Relaxed structures: amorphous SiO2/HfO2 with an oxide layer of 50% Th and 50% Ti

Each slab has the added oxide between SiO2 below and HfO2 above. Learned potentials melted, quenched and relaxed it. DFT then relaxed only its middle, for up to 12 steps.

A slab (Hf24O112Si24Th4Ti4), relaxed in r2SCAN:
168
Lattice="10.5 0 0 0 10.5 0 0 0 29" pbc="T T F"
O 4.412 6.795 5.139
O 7.144 5.593 5.241
O 6.762 8.245 5.279
O 9.366 8.758 5.288
O 7.743 0.365 5.473
O 1.712 7.989 5.47
O 9.973 4.476 5.722
O 1.966 5.513 5.675
Si 6.051 6.814 5.654
Si 2.872 6.86 5.86
Si 7.913 9.271 5.868
O 7.751 3.126 6.018
Si 8.308 4.665 6.044
O 5.55 1.588 6.149
Si 0.274 8.526 6.107
Si 7.18 1.645 6.348
Si 0.908 4.649 6.581
O 0.64 10.018 6.599
O 3.124 0.401 6.7
O 1.903 3.441 7.104
Si 4.538 0.977 7.267
O 5.881 6.712 7.266
O 10.245 7.582 7.307
O 8.402 5.485 7.441
O 3.268 7.054 7.438
O 7.734 9.245 7.517
Si 1.796 0.036 7.57
O 4.245 4.676 7.642
O 7.498 1.3 7.926
O 0.429 5.288 8.014
Si 4.544 6.226 8.024
Si 3.195 3.532 8.116
Si 9.655 6.299 8.092
O 5.365 10.351 8.117
O 4.045 2.17 8.225
O 1.057 1.199 8.464
Si 6.973 10.341 8.475
O 2.264 9.379 8.615
O 2.322 3.49 9.513
O 4.81 6.396 9.589
O 9.247 6.478 9.649
Si 1.506 2.08 9.807
O 7.16 10.226 10.019
O 2.254 7.107 10.056
Si 2.362 8.768 10.095
O 2.623 1.241 10.668
O 0.205 2.389 10.738
Si 3.768 6.932 10.685
O 3.891 8.593 10.866
O 8.47 8.389 11.122
O 7.967 2.352 11.236
Si 9.081 6.911 11.201
O 1.365 9.346 11.187
Si 8.016 9.879 11.335
O 9.396 0.215 11.489
Si 9.451 1.851 11.626
O 3.799 5.946 11.932
O 10.464 6.909 12.006
Si 3.242 1.57 12.125
O 7.985 6.2 12.209
O 3.647 3.137 12.347
O 4.563 0.672 12.454
O 6.98 10.2 12.543
O 5.898 7.764 12.822
Th 6.643 1.971 12.976
Th 1.192 8.305 13.107
O 2.084 1.182 13.225
O 9.478 2.131 13.237
Ti 3.11 4.81 13.182
Ti 5.105 9.382 13.22
O 6.356 4.062 13.342
Si 7.254 7.077 13.383
O 1.929 6.227 13.754
O 3.393 8.694 13.859
O 1.692 3.735 14.042
O 8.233 8.228 13.991
Si 2 2.184 14.512
O 4.303 5.004 14.607
Si 5.962 4.831 14.67
O 6.859 6.167 14.693
O 5.481 9.704 14.907
O 7.407 1.667 15.085
O 3.535 2.229 15.131
O 10.425 7.842 15.123
Hf 9.423 2.169 15.259
O 9.568 4.106 15.365
Si 9.023 8.657 15.362
O 0.873 1.664 15.509
O 9.187 10.265 15.541
Th 0.67 5.527 15.555
Hf 3.856 8.554 15.884
O 5.986 3.925 16.033
Ti 4.052 3.519 16.264
O 2.261 7.34 16.534
O 2.467 4.41 16.567
O 5.239 7.445 16.669
O 8.132 8.272 16.67
O 3.108 10.159 16.724
Th 7.344 0.305 17.051
O 8.801 2.281 17.399
O 3.733 2.713 17.84
O 8.274 5.572 17.855
Hf 6.827 7.199 17.89
O 0.535 5.604 17.956
O 6.197 2.005 18.064
Hf 7.246 3.801 18.139
O 5.803 5.344 18.105
O 0.61 9.022 18.053
Hf 1.95 0.113 18.248
O 1.068 2.029 18.249
O 6.176 9.224 18.213
Ti 1.808 7.359 18.329
Hf 2.045 3.933 18.593
O 2.905 5.892 18.887
O 3.03 8.566 18.932
O 8.775 0.209 19.001
Hf 9.866 1.999 19.37
O 3.491 0.48 19.462
Hf 9.634 5.641 19.451
O 8.525 7.49 19.45
Hf 4.777 2.078 19.584
O 8.664 3.713 19.584
Hf 9.802 9.05 19.603
Hf 4.801 9.277 19.647
Hf 4.644 5.422 19.695
O 5.625 7.3 19.939
O 3.44 3.71 20.025
O 6.016 3.783 20.031
O 0.598 3.899 20.016
O 0.592 7.275 20.002
O 0.624 0.266 20.064
O 5.897 0.405 20.182
O 4.718 2.076 21.724
O 9.972 2.074 21.7
O 4.717 5.575 21.722
O 9.971 5.573 21.7
O 4.717 9.074 21.723
O 9.97 9.074 21.7
O 2 2.068 21.909
O 7.245 2.077 21.907
O 1.999 5.569 21.906
O 7.244 5.574 21.908
O 2 9.07 21.909
O 7.242 9.075 21.91
Hf 0.886 0.319 22.188
Hf 6.13 0.326 22.205
Hf 0.885 3.819 22.185
Hf 6.13 3.825 22.206
Hf 0.885 7.32 22.185
Hf 6.13 7.324 22.205
Hf 3.465 2.068 23.307
Hf 8.722 2.074 23.287
Hf 3.464 5.569 23.304
Hf 8.722 5.573 23.287
Hf 3.466 9.069 23.306
Hf 8.721 9.073 23.287
O 2.317 0.319 23.727
O 4.76 0.323 23.679
O 7.574 0.327 23.722
O 10.013 0.324 23.655
O 2.317 3.819 23.722
O 4.761 3.822 23.681
O 7.576 3.826 23.723
O 10.016 3.821 23.655
O 2.317 7.318 23.723
O 4.761 7.32 23.68
O 7.575 7.324 23.721
O 10.014 7.324 23.654

A slab (Hf24O112Si24Th4Ti4), relaxed in r2SCAN:
168
Lattice="10.5 0 0 0 10.5 0 0 0 29" pbc="T T F"
O 4.008 6.889 5.186
O 0.987 2.714 5.324
O 1.86 5.415 5.312
O 1.375 8.033 5.37
O 0.278 0.039 5.516
O 5.607 4.732 5.556
O 6.736 7.254 5.571
O 9.162 8.438 5.724
Si 2.464 6.873 5.783
O 5.872 1.86 5.907
Si 0.933 4.253 5.946
Si 5.41 6.345 5.88
Si 0.179 8.973 6.023
O 9.908 4.815 6.051
Si 1.073 1.298 6.176
O 6.916 9.828 6.17
O 2.594 0.757 6.397
Si 6.163 3.413 6.373
O 7.766 3.491 6.392
Si 7.649 8.38 6.362
Si 6.219 0.589 6.904
Si 8.824 4.387 7.192
O 2.664 7.051 7.403
O 1.383 4.031 7.475
O 5.21 6.527 7.479
O 4.829 0.07 7.6
O 0.377 8.959 7.621
O 0.527 1.597 7.705
Si 3.307 0.58 7.852
O 5.564 3.476 7.874
O 8.032 5.595 7.872
O 7.292 1.156 8.016
O 7.77 8.082 7.972
Si 3.836 6.4 8.33
O 9.531 3.603 8.432
O 3.392 2.081 8.474
Si 0.557 3.048 8.454
O 3.46 4.846 8.452
Si 4.21 3.451 8.738
O 2.446 10.055 8.814
Si 7.973 6.801 8.941
Si 0.697 9.781 8.963
O 9.746 0.123 9.181
Si 8.234 0.77 9.309
O 4.083 7.194 9.716
O 9.349 6.927 9.832
O 1.144 2.823 9.909
O 6.704 6.68 9.927
O 7.267 10.248 10.088
O 8.374 2.037 10.277
O 4.603 3.341 10.304
O 0.6 8.875 10.332
Si 5.385 7.201 10.708
Si 9.911 7.931 10.993
O 7.234 4.319 11.189
Si 8.396 3.24 11.324
O 9.826 4 11.295
O 5.804 8.628 11.337
Si 0.738 3.201 11.452
Si 7.199 9.44 11.46
O 8.588 8.636 11.584
O 3.132 1.662 11.803
Si 4.379 2.678 11.764
O 1.796 4.302 11.962
O 4.962 6.301 11.971
O 5.695 1.835 12.275
O 0.442 1.86 12.348
O 0.144 7.356 12.325
O 4.357 3.922 12.811
O 7.11 10.267 12.843
O 8.25 2.745 12.913
Th 2.138 0.31 13.221
Th 6.616 5.028 13.181
Th 2.955 5.645 13.196
Si 5.892 0.666 13.382
O 2.401 8.052 13.448
O 4.475 10.402 13.64
Si 0.805 7.877 13.753
O 8.425 5.916 14.107
Ti 9.568 2.336 14.178
O 0.323 3.817 14.329
O 0.31 9.308 14.383
O 0.664 1.33 14.721
O 3.158 1.902 14.71
O 4.86 6.039 14.696
O 0.809 6.597 14.762
O 6.125 3.558 14.854
O 6.14 1.034 14.979
O 8.796 1.061 15.33
O 2.862 4.459 15.292
Hf 9.757 5.328 15.398
Ti 4.235 0.725 15.551
O 8.729 3.527 15.597
O 2.902 9.996 15.583
Hf 1.552 3.006 15.722
Hf 4.751 4.552 15.969
Hf 7.179 2.415 16.227
Hf 10.413 10.451 16.203
Th 3.155 7.952 16.476
O 9.136 9.005 16.765
O 5.111 8.977 16.856
O 4.567 1.934 16.978
O 0.509 4.264 16.954
O 1.283 1.459 17.053
O 9.422 6.348 17.102
O 6.374 4.184 17.214
O 1.285 9.095 17.414
O 4.17 5.745 17.478
O 9.474 1.091 17.905
Ti 8.833 7.894 18.12
O 6.899 1.697 18.212
O 7.112 7.146 18.222
O 3.494 8.288 18.63
Hf 10.324 5.236 18.657
Hf 5.631 8.618 18.741
O 2.792 3.154 18.87
O 8.4 4.599 18.896
Hf 6.629 5.194 18.899
O 1.753 6.019 18.885
O 7.691 9.575 18.887
Hf 1.067 1.788 18.993
Hf 4.462 1.76 18.987
Ti 8.204 0.798 19.088
O 2.721 0.503 19.152
Hf 3.383 5.116 19.224
Hf 1.846 9.181 19.321
O 10.035 7.23 19.446
O 5.208 3.65 19.624
O 5.243 10.468 19.615
O 0.157 3.438 19.659
O 5.169 6.702 19.698
O 0.266 10.498 19.719
O 3.76 1.726 21.29
O 9.01 1.729 21.278
O 3.76 5.225 21.29
O 9.014 5.231 21.275
O 3.756 8.733 21.29
O 9.01 8.739 21.275
O 1.042 1.73 21.481
O 6.288 1.727 21.483
O 1.042 5.227 21.477
O 6.288 5.23 21.476
O 1.039 8.731 21.483
O 6.285 8.73 21.477
Hf 5.174 3.478 21.77
Hf 10.427 3.478 21.76
Hf 5.173 6.979 21.77
Hf 10.429 6.979 21.759
Hf 5.171 10.479 21.773
Hf 10.425 10.482 21.763
Hf 2.511 1.726 22.875
Hf 7.765 1.728 22.866
Hf 2.51 5.224 22.873
Hf 7.764 5.23 22.86
Hf 2.509 8.728 22.876
Hf 7.763 8.73 22.862
O 3.808 3.474 23.246
O 9.058 3.48 23.231
O 3.808 6.977 23.246
O 9.061 6.982 23.228
O 9.059 10.482 23.238
O 1.363 3.479 23.297
O 6.618 3.482 23.291
O 1.366 6.976 23.291
O 6.619 6.981 23.29
O 1.364 10.48 23.297
O 3.807 10.478 23.251
O 6.617 10.477 23.295

A slab (Hf24O112Si24Th4Ti4), relaxed in r2SCAN:
168
Lattice="10.5 0 0 0 10.5 0 0 0 29" pbc="T T F"
O 7.545 0.778 5.033
O 10.329 0.141 5.149
O 1.851 8.677 5.261
O 4.796 1.503 5.377
O 2.276 0.732 5.527
O 6.737 3.185 5.545
O 2.401 5.958 5.479
Si 8.825 0.057 5.761
Si 6.364 1.635 5.79
O 4.416 7.71 5.762
O 8.548 8.969 5.756
Si 2.773 7.508 5.914
Si 1.202 10.078 5.854
O 2.776 3.269 6.037
O 6.147 5.694 5.957
Si 3.366 1.736 6.144
Si 2.027 4.667 6.447
O 0.393 4.509 6.493
Si 6.69 4.343 6.657
O 9.346 6.672 6.697
Si 5.548 6.995 6.718
Si 8.456 7.984 7.022
O 8.212 4.478 7.2
O 6.854 7.806 7.23
O 8.913 0.657 7.293
Si 9.656 5.201 7.308
O 6.475 1.238 7.372
O 0.888 9.844 7.445
O 2.497 7.604 7.514
O 3.584 1.217 7.659
O 5.593 3.934 7.8
O 2.55 5.073 7.935
O 4.798 6.534 8.079
O 9.142 8.653 8.326
Si 7.773 1.135 8.355
Si 3.217 6.475 8.425
Si 0.05 9.358 8.747
O 10.115 5.268 8.856
O 8.283 2.485 9.037
Si 4.213 0.854 9.087
O 4.948 9.916 9.121
Si 5.314 3.665 9.409
O 7.39 0.09 9.508
O 5.167 2.058 9.614
O 10.112 0.093 9.747
O 2.827 6.835 9.939
O 3.964 4.348 10.023
O 6.882 8.043 9.962
Si 6.253 9.534 10.048
O 3.002 0.775 10.149
O 1.027 8.79 10.09
O 6.643 4.068 10.268
Si 8.006 3.19 10.462
Si 10.234 5.258 10.465
O 1.293 4.929 10.835
O 9.295 4.018 10.94
O 9.529 6.577 11.022
Si 2.224 7.856 11.026
Si 0.183 10.01 11.149
Si 2.794 4.399 11.224
Si 2.664 1.274 11.636
O 7.891 2.085 11.639
O 3.405 8.776 11.552
O 2.51 2.865 11.66
O 5.983 9.695 11.668
O 1.218 0.484 11.885
Th 7.798 7.653 11.976
O 9.758 9.229 12.166
O 1.347 7.41 12.267
O 3.448 5.273 12.423
O 6.181 6.127 12.455
O 3.515 0.862 12.936
Si 8.596 2.332 13.077
O 10.101 2.024 13.274
Th 4.474 9.322 13.381
Ti 4.914 5.602 13.535
O 8.058 3.798 13.641
O 8.837 6.553 13.829
Hf 0.518 8.169 13.947
O 6.841 8.903 14.037
O 7.702 1.482 14.124
O 4.873 3.688 14.238
O 2.042 9.371 14.24
O 4.619 7.116 14.488
Si 8.385 5.181 14.553
Th 1.07 1.023 14.675
O 1.81 3.385 14.733
O 9.839 9.673 14.834
Hf 6.552 2.871 15.228
O 6.849 5.26 15.198
O 1.031 6.753 15.177
Hf 7.84 9.994 15.269
Ti 3.557 3.329 15.57
O 9.525 4.655 15.559
Hf 0.975 4.921 15.764
O 6.317 0.831 15.866
O 2.814 1.534 16.133
O 3.145 5.003 16.2
O 10.261 1.808 16.284
O 5.027 2.799 16.617
Th 6.213 7.007 16.782
O 7.459 8.856 16.847
O 7.574 2.955 16.965
Ti 9.143 2.185 17.58
O 7.947 6.046 17.623
O 1.186 5.049 17.765
O 1.22 10.159 17.81
Hf 6.154 1.408 17.882
O 4.616 0.107 17.977
O 8.136 0.672 18.021
O 4.937 5.341 18.027
O 4.334 7.839 17.992
Hf 2.699 0.891 18.067
Hf 3.021 6.153 18.09
O 2.201 2.531 18.962
O 9.92 2.91 18.982
O 1.905 7.469 19.012
O 5.538 2.736 19.222
O 9.525 8.07 19.193
Hf 8.305 6.409 19.448
O 6.754 8.018 19.38
Hf 4.841 9.181 19.439
Hf 8.206 9.601 19.385
Hf 0.984 3.982 19.487
Hf 0.94 9.083 19.456
Ti 5.035 4.374 19.592
O 3.073 5.094 19.838
O 6.37 0.059 19.852
O 2.938 10.137 19.875
O 6.546 5.325 20.037
O 9.965 5.41 20.012
O 9.925 10.471 20.015
O 1.202 4.029 21.61
O 4.703 4.029 21.608
O 8.205 4.031 21.606
O 1.195 9.28 21.603
O 4.704 9.279 21.603
O 8.214 9.281 21.603
O 1.202 1.308 21.797
O 4.703 1.304 21.799
O 8.205 1.307 21.794
O 1.2 6.555 21.799
O 4.702 6.554 21.8
O 8.203 6.557 21.795
Hf 2.95 0.193 22.086
Hf 6.456 0.192 22.085
Hf 9.953 0.188 22.088
Hf 2.95 5.44 22.093
Hf 6.453 5.441 22.09
Hf 9.951 5.438 22.091
Hf 1.202 2.774 23.192
Hf 4.704 2.776 23.19
Hf 8.205 2.774 23.188
Hf 1.2 8.027 23.187
Hf 4.703 8.027 23.186
Hf 8.204 8.027 23.186
O 2.952 1.628 23.614
O 6.454 1.627 23.613
O 9.953 1.623 23.616
O 2.953 4.069 23.566
O 6.455 4.069 23.561
O 9.949 4.066 23.564
O 2.951 6.88 23.615
O 6.453 6.879 23.613
O 9.95 6.875 23.615
O 2.949 9.32 23.554
O 6.455 9.319 23.555
O 9.953 9.318 23.566

A slab (Hf24O112Si24Th4Ti4), relaxed in r2SCAN:
168
Lattice="10.5 0 0 0 10.5 0 0 0 29" pbc="T T F"
O 3.939 5.173 5.086
O 6.318 6.711 5.063
O 8.316 8.392 5.242
O 1.421 1.264 5.317
O 9.181 1.003 5.383
O 1.202 4.577 5.381
O 3.978 0.631 5.518
O 5.67 9.144 5.55
O 0.269 9.429 5.518
O 8.992 4.563 5.58
O 10.44 6.802 5.589
O 6.534 1.057 5.742
Si 5.37 5.598 5.755
Si 6.825 8.054 5.824
Si 0.126 0.5 5.901
O 6.305 4.277 5.911
Si 9.786 8.22 5.948
Si 2.709 4.539 5.974
Si 10.389 5.257 6.062
Si 5.329 0.082 6.192
Si 2.78 1.459 6.186
O 3.137 3.019 6.271
Si 7.97 1.132 6.465
Si 7.769 4.099 6.57
O 8.038 2.604 7.1
O 4.993 6.322 7.155
O 2.613 5.385 7.358
O 0.086 0.824 7.513
O 7.034 8.044 7.453
O 9.595 8.329 7.563
O 8.042 10.459 7.576
O 2.591 0.856 7.687
O 10.423 5.112 7.697
O 5.168 0.045 7.815
O 7.86 4.992 7.919
Si 8.206 8.943 8.142
Si 3.793 6.082 8.198
Si 1.27 0.757 8.614
Si 9.235 4.966 8.789
O 3.491 7.496 8.906
O 4.578 2.193 9.145
O 4.324 4.952 9.236
Si 4.983 0.625 9.297
O 1.379 2.117 9.531
O 9.153 6.281 9.708
O 8.279 8.83 9.719
O 1.092 10.018 9.656
O 8.921 3.731 9.821
O 3.912 10.054 9.883
Si 4.653 3.577 10.005
Si 3.868 8.457 10.176
O 6.249 0.558 10.296
Si 9.013 7.627 10.535
O 6.183 3.711 10.563
O 5.263 7.97 10.839
O 0.024 7.996 10.936
Si 1.923 2.613 10.988
O 3.388 3.402 11.042
Si 7.771 3.541 10.985
Si 1.188 9.109 11.014
O 2.592 8.338 11.161
O 7.951 2.042 11.604
O 0.811 3.544 11.703
Si 6.784 0.898 11.814
O 2.199 1.284 11.878
O 8.182 7.605 11.901
O 8.059 4.699 12.088
Ti 6.284 8.252 12.325
O 7.356 9.985 12.419
O 0.83 9.716 12.482
O 5.623 1.576 12.727
Si 7.716 5.573 13.415
O 6.465 6.664 13.379
O 5.111 8.956 13.438
Ti 1.603 0.714 13.522
Hf 0.785 4.043 13.641
Th 9.43 8.795 13.751
O 1.625 5.767 13.923
O 9.082 6.316 13.941
O 2.012 2.596 14.153
O 10.415 0.566 14.333
O 3.085 0.183 14.372
Th 4.417 2.312 14.403
O 7.166 4.575 14.566
O 3.857 5.032 15.064
Si 2.642 6.123 15.145
O 3.2 7.628 15.142
O 10.087 4.161 15.151
Hf 4.391 9.205 15.223
O 10.487 7.938 15.363
O 8.227 9.669 15.514
O 5.411 0.561 15.55
Hf 9.921 6.057 15.908
O 5.53 3.098 16.132
Th 5.901 5.609 16.064
O 5.761 8.061 16.126
O 8.064 6.811 16.446
Th 9.768 0.748 16.475
O 1.711 6.028 16.523
O 1.576 0.628 16.727
O 7.905 2.082 16.816
Ti 6.093 1.5 17.045
Hf 7.459 8.617 17.128
O 4.258 1.518 17.713
O 9.554 5.162 17.8
O 4.375 5.943 17.848
O 3.569 9.266 17.885
O 9.184 9.484 17.919
O 6.295 10.179 18.016
Ti 2.655 0.491 18.09
O 10.056 2.37 18.132
O 6.811 4.977 18.32
Hf 2.527 6.697 18.347
Hf 8.246 3.498 18.351
O 0.837 7.668 18.812
O 6.458 2.421 18.869
O 6.404 7.712 18.973
O 2.392 2.197 19.162
O 1.677 5.271 19.299
Hf 5.02 9.2 19.316
O 1.246 10.496 19.329
Hf 5.476 5.907 19.529
Hf 4.556 2.33 19.562
Hf 10.301 5.819 19.558
Hf 10.186 9.19 19.608
Hf 0.504 1.885 19.762
O 3.936 7.428 19.979
O 4.152 0.397 20.123
O 9.278 3.99 20.094
O 4.317 4.209 20.105
O 9.198 7.462 20.15
O 9.422 0.548 20.175
O 0.018 2.253 21.747
O 5.269 2.254 21.749
O 0.019 5.762 21.745
O 5.269 5.759 21.748
O 0.02 9.26 21.746
O 5.269 9.26 21.748
O 2.741 2.263 21.942
O 7.991 2.264 21.942
O 2.742 5.762 21.943
O 7.99 5.763 21.941
O 2.741 9.262 21.942
O 7.993 9.261 21.942
Hf 3.857 0.512 22.231
Hf 9.107 0.513 22.23
Hf 3.856 4.013 22.235
Hf 9.104 4.014 22.231
Hf 3.856 7.514 22.232
Hf 9.107 7.513 22.23
Hf 1.271 2.26 23.331
Hf 6.521 2.26 23.333
Hf 1.27 5.762 23.331
Hf 6.521 5.762 23.333
Hf 1.271 9.261 23.331
Hf 6.523 9.261 23.332
O 5.229 0.513 23.704
O 10.477 0.512 23.703
O 5.228 4.012 23.706
O 10.478 4.014 23.701
O 5.228 7.516 23.704
O 10.477 7.514 23.703
O 2.418 0.512 23.755
O 7.669 0.511 23.755
O 2.418 4.012 23.759
O 7.669 4.013 23.758
O 2.418 7.511 23.756
O 7.67 7.51 23.757

A slab (Hf24O112Si24Th4Ti4), relaxed in r2SCAN:
168
Lattice="10.5 0 0 0 10.5 0 0 0 29" pbc="T T F"
O 1.486 5.811 5.024
O 1.448 0.438 5.318
O 2.027 2.975 5.28
O 0.643 8.482 5.38
O 9.312 0.175 5.699
O 3.98 1.221 5.695
Si 1.259 4.335 5.737
O 10.128 4.132 5.777
O 6.756 0.891 5.861
Si 1.515 7.2 5.933
O 5.111 9.277 5.942
Si 0.287 9.986 5.94
Si 2.407 1.551 6.014
O 3.102 7.544 6.147
Si 5.26 0.381 6.266
Si 8.188 0.898 6.673
Si 4.492 8.036 6.825
O 8.543 2.497 7
Si 9.067 4.085 7.032
O 7.865 5.227 6.954
O 5.612 6.841 7.021
O 1.867 4.511 7.24
O 0.76 6.857 7.339
O 2.063 1.444 7.644
O 0.387 9.993 7.563
Si 6.961 6.324 7.819
O 5.217 0.581 7.867
O 8.077 10.421 8.018
Si 0.943 5.465 8.16
O 10.018 4.666 8.283
O 7.754 7.709 8.252
O 4.125 8.691 8.282
Si 0.948 0.635 8.564
Si 7.808 9.153 8.945
Si 4.861 9.972 8.975
O 10.346 1.801 9.094
O 6.498 5.444 9.099
O 6.322 9.408 9.57
O 1.406 5.69 9.691
O 9.171 9.002 9.81
O 1.617 0.064 9.93
O 8.086 3.433 9.918
Si 9.507 2.635 10.291
Si 6.754 4.338 10.291
O 4.162 10.344 10.333
O 5.47 3.299 10.39
O 3.063 2.063 10.861
Si 2.815 0.46 10.968
O 10.431 3.848 10.957
Si 0.463 5.374 10.986
O 9.762 6.489 11.018
Si 9.356 8.078 11.146
O 9.145 1.518 11.383
Si 4.18 3.124 11.361
O 3.4 4.525 11.504
O 6.737 5.256 11.627
O 7.848 8.21 11.74
O 10.311 8.904 12.115
O 1.27 5.633 12.413
Th 6.039 7.175 12.52
O 2.773 10.373 12.469
Si 2.899 5.444 12.736
O 3.824 6.739 12.75
O 4.616 2.703 12.871
Th 8.992 0.022 12.972
O 6.509 9.418 13.937
O 7.5 6.768 14.045
O 3.028 4.67 14.201
O 7.154 1.468 14.255
O 9.839 1.489 14.302
O 8.197 4.031 14.331
Ti 2.819 10.278 14.348
O 2.435 1.7 14.407
Th 9.494 5.821 14.531
O 0.956 9.848 14.458
Ti 4.083 2.683 14.592
O 9.075 8.765 14.697
Si 6.258 0.23 14.886
O 4.712 0.755 14.892
O 3.571 8.697 14.94
Si 7.26 2.953 15.052
O 5.68 3.328 15.266
Si 0.05 8.868 15.423
O 0.587 4.35 15.54
O 0.553 7.342 15.484
O 5.517 7.218 15.646
Hf 7.284 8.109 15.659
Th 0.681 1.588 15.892
Ti 2.219 4.899 15.976
Si 4.131 7.817 16.163
O 6.998 10.194 16.262
O 3.019 3.317 16.384
O 8.492 6.603 16.381
O 2.445 10.492 16.359
O 7.902 2.643 16.505
O 3.136 6.583 16.589
O 10.159 9.932 16.651
O 4.444 8.631 17.628
O 7.178 8.247 17.863
O 1.788 4.941 18.029
O 1.629 1.603 18.113
O 9.602 4.81 18.143
O 4.224 1.41 18.226
O 9.401 1.409 18.192
O 7.068 4.912 18.186
Hf 8.583 9.961 18.161
Hf 2.907 10.228 18.222
Hf 8.303 3.259 18.32
O 4.21 4.909 18.396
Hf 8.321 6.548 18.446
O 2.087 8.238 18.375
O 9.634 8.224 18.367
Hf 3.041 3.157 18.529
Ti 2.891 6.516 18.633
O 6.82 10.289 19.314
Hf 5.676 8.435 19.418
O 6.754 2.882 19.571
Hf 5.527 1.295 19.731
Hf 0.324 1.419 19.697
Hf 0.39 4.835 19.695
Hf 5.705 4.875 19.651
Hf 0.554 8.355 19.736
O 1.514 10.209 19.768
O 6.742 6.733 19.853
O 1.576 3.178 19.977
O 1.592 6.496 20.001
O 4.229 6.848 19.968
O 9.509 3.138 20.137
O 4.323 10.001 20.055
O 9.512 10.122 20.067
O 4.31 3.096 20.181
O 9.537 6.495 20.166
O 0.174 1.367 21.782
O 5.427 1.358 21.794
O 0.175 4.865 21.786
O 5.431 4.86 21.792
O 0.178 8.361 21.787
O 5.431 8.352 21.797
O 2.9 1.353 21.978
O 8.146 1.368 21.986
O 2.9 4.852 21.98
O 8.148 4.87 21.991
O 2.904 8.351 21.985
O 8.149 8.364 21.989
Hf 4.016 3.104 22.272
Hf 9.262 3.117 22.271
Hf 4.018 6.601 22.275
Hf 9.264 6.616 22.275
Hf 4.017 10.104 22.277
Hf 9.261 10.117 22.269
Hf 1.427 1.355 23.366
Hf 6.678 1.363 23.38
Hf 1.428 4.853 23.37
Hf 6.677 4.863 23.382
Hf 1.429 8.353 23.371
Hf 6.679 8.36 23.384
O 0.134 3.113 23.742
O 5.384 3.112 23.749
O 0.132 6.611 23.748
O 0.131 10.116 23.741
O 2.576 3.101 23.793
O 7.827 3.114 23.802
O 2.573 6.6 23.794
O 5.381 6.604 23.757
O 7.826 6.616 23.808
O 2.572 10.103 23.794
O 5.38 10.11 23.756
O 7.823 10.114 23.799
